Relaxed structures from a DFT study of CH2C(O)CCHCHC adsorbed on Rh(211)

They can include metastable forms and reference structures, such as a clean host or a free molecule. Learned potentials proposed many of the starting structures, and made any amorphous part.

A slab (C6H4ORh72), relaxed in rev-vdW-DF2 with the first 36 atoms held:
83
Lattice="10.4379 0 0 -2.0876 10.227 0 0 0 25" pbc="T T F"
Rh 9.394 0.852 6
Rh 7.307 2.557 6
Rh 5.219 4.261 6
Rh 3.131 5.966 6
Rh 1.044 7.67 6
Rh -1.044 9.375 6
Rh 3.479 0 6.778
Rh 1.392 1.704 6.778
Rh -0.696 3.409 6.778
Rh 7.654 5.114 6.778
Rh 5.567 6.818 6.778
Rh 3.479 8.523 6.778
Rh 5.915 0.852 7.556
Rh 3.827 2.557 7.556
Rh 1.74 4.261 7.556
Rh -0.348 5.966 7.556
Rh 8.002 7.67 7.556
Rh 5.915 9.375 7.556
Rh 0 0 8.334
Rh 8.35 1.704 8.334
Rh 6.263 3.409 8.334
Rh 4.175 5.114 8.334
Rh 2.088 6.818 8.334
Rh 0 8.523 8.334
Rh 2.436 0.852 9.112
Rh 0.348 2.557 9.112
Rh 8.698 4.261 9.112
Rh 6.611 5.966 9.112
Rh 4.523 7.67 9.112
Rh 2.436 9.375 9.112
Rh 6.959 0 9.89
Rh 4.871 1.704 9.89
Rh 2.783 3.409 9.89
Rh 0.696 5.114 9.89
Rh -1.392 6.818 9.89
Rh 6.959 8.523 9.89
Rh 9.39 0.845 10.643
Rh 7.301 2.553 10.646
Rh 5.217 4.247 10.645
Rh 3.139 5.946 10.627
Rh 1.025 7.67 10.64
Rh -1.053 9.36 10.651
Rh 1.381 1.674 11.433
Rh 9.726 3.387 11.402
Rh 7.633 5.093 11.419
Rh 5.538 6.803 11.415
Rh 3.473 8.521 11.39
Rh 1.361 10.191 11.452
Rh 5.923 0.847 12.169
Rh 3.815 2.531 12.186
Rh 1.738 4.262 12.18
Rh -0.349 5.955 12.176
Rh 7.983 7.669 12.166
Rh 5.911 9.37 12.195
Rh 2.079 6.783 12.909
Rh 10.418 0.011 12.97
Rh 8.358 1.703 13.036
Rh 6.266 3.404 13.031
Rh 4.192 5.072 13.012
Rh -0.01 8.544 13.152
Rh 0.346 2.609 13.713
Rh 8.711 4.213 13.715
Rh 6.564 5.965 13.714
Rh 4.527 7.635 13.812
Rh 2.437 9.391 13.794
Rh 2.404 0.869 13.88
Rh 6.967 0.032 14.431
Rh 4.869 1.687 14.421
Rh 2.774 3.413 14.422
Rh 8.943 6.717 14.398
Rh 0.762 5.202 14.521
Rh 6.953 8.522 14.483
C 2.689 7.591 14.618
C -0.266 8.137 15.134
C 1.912 6.844 15.592
C -0.915 9.348 15.695
C 1.987 0.294 15.931
C 0.542 7.182 15.877
O 8.252 9.371 15.89
H 2.988 0.076 16.327
H 2.462 6.285 16.36
H 1.462 1.103 16.451
H 0.183 6.933 16.884

A slab (C6H4ORh72), relaxed in rev-vdW-DF2 with the first 36 atoms held:
83
Lattice="10.4379 0 0 -2.0876 10.227 0 0 0 25" pbc="T T F"
Rh 9.394 0.852 6
Rh 7.307 2.557 6
Rh 5.219 4.261 6
Rh 3.131 5.966 6
Rh 1.044 7.67 6
Rh -1.044 9.375 6
Rh 3.479 0 6.778
Rh 1.392 1.704 6.778
Rh -0.696 3.409 6.778
Rh 7.654 5.114 6.778
Rh 5.567 6.818 6.778
Rh 3.479 8.523 6.778
Rh 5.915 0.852 7.556
Rh 3.827 2.557 7.556
Rh 1.74 4.261 7.556
Rh -0.348 5.966 7.556
Rh 8.002 7.67 7.556
Rh 5.915 9.375 7.556
Rh 0 0 8.334
Rh 8.35 1.704 8.334
Rh 6.263 3.409 8.334
Rh 4.175 5.114 8.334
Rh 2.088 6.818 8.334
Rh 0 8.523 8.334
Rh 2.436 0.852 9.112
Rh 0.348 2.557 9.112
Rh 8.698 4.261 9.112
Rh 6.611 5.966 9.112
Rh 4.523 7.67 9.112
Rh 2.436 9.375 9.112
Rh 6.959 0 9.89
Rh 4.871 1.704 9.89
Rh 2.783 3.409 9.89
Rh 0.696 5.114 9.89
Rh -1.392 6.818 9.89
Rh 6.959 8.523 9.89
Rh 9.391 0.855 10.628
Rh 7.303 2.555 10.644
Rh 5.22 4.247 10.644
Rh 3.13 5.948 10.624
Rh 1.012 7.672 10.619
Rh -1.051 9.361 10.657
Rh 1.38 1.677 11.416
Rh 9.725 3.387 11.407
Rh 7.641 5.096 11.399
Rh 5.546 6.798 11.41
Rh 3.462 8.513 11.405
Rh 1.364 10.193 11.434
Rh 5.897 0.837 12.176
Rh 3.818 2.553 12.189
Rh 1.728 4.239 12.177
Rh -0.35 5.964 12.18
Rh 8.003 7.677 12.181
Rh 5.92 9.385 12.168
Rh 2.12 6.792 12.913
Rh 10.414 0.009 12.984
Rh 8.34 1.696 13.034
Rh 6.256 3.398 13.033
Rh 4.199 5.077 13.142
Rh 0.011 8.501 13.138
Rh 0.315 2.564 13.7
Rh 8.713 4.256 13.703
Rh 6.644 5.928 13.705
Rh 2.393 0.862 13.789
Rh 4.543 7.673 13.796
Rh 2.401 9.338 13.87
Rh 4.848 1.676 14.416
Rh 2.718 3.336 14.442
Rh 6.926 8.503 14.426
Rh 4.828 10.191 14.412
Rh 0.731 5.213 14.531
C 3.313 6.279 14.462
Rh 8.958 6.741 14.474
C 1.085 8.25 15.036
C -0.124 8.97 15.492
C 2.442 6.095 15.594
C 1.986 0.18 15.743
C 1.3 6.967 15.741
O -1.186 8.271 15.851
H 1.036 0.563 16.134
H 2.857 0.503 16.332
H 2.778 5.52 16.466
H 0.771 6.893 16.701
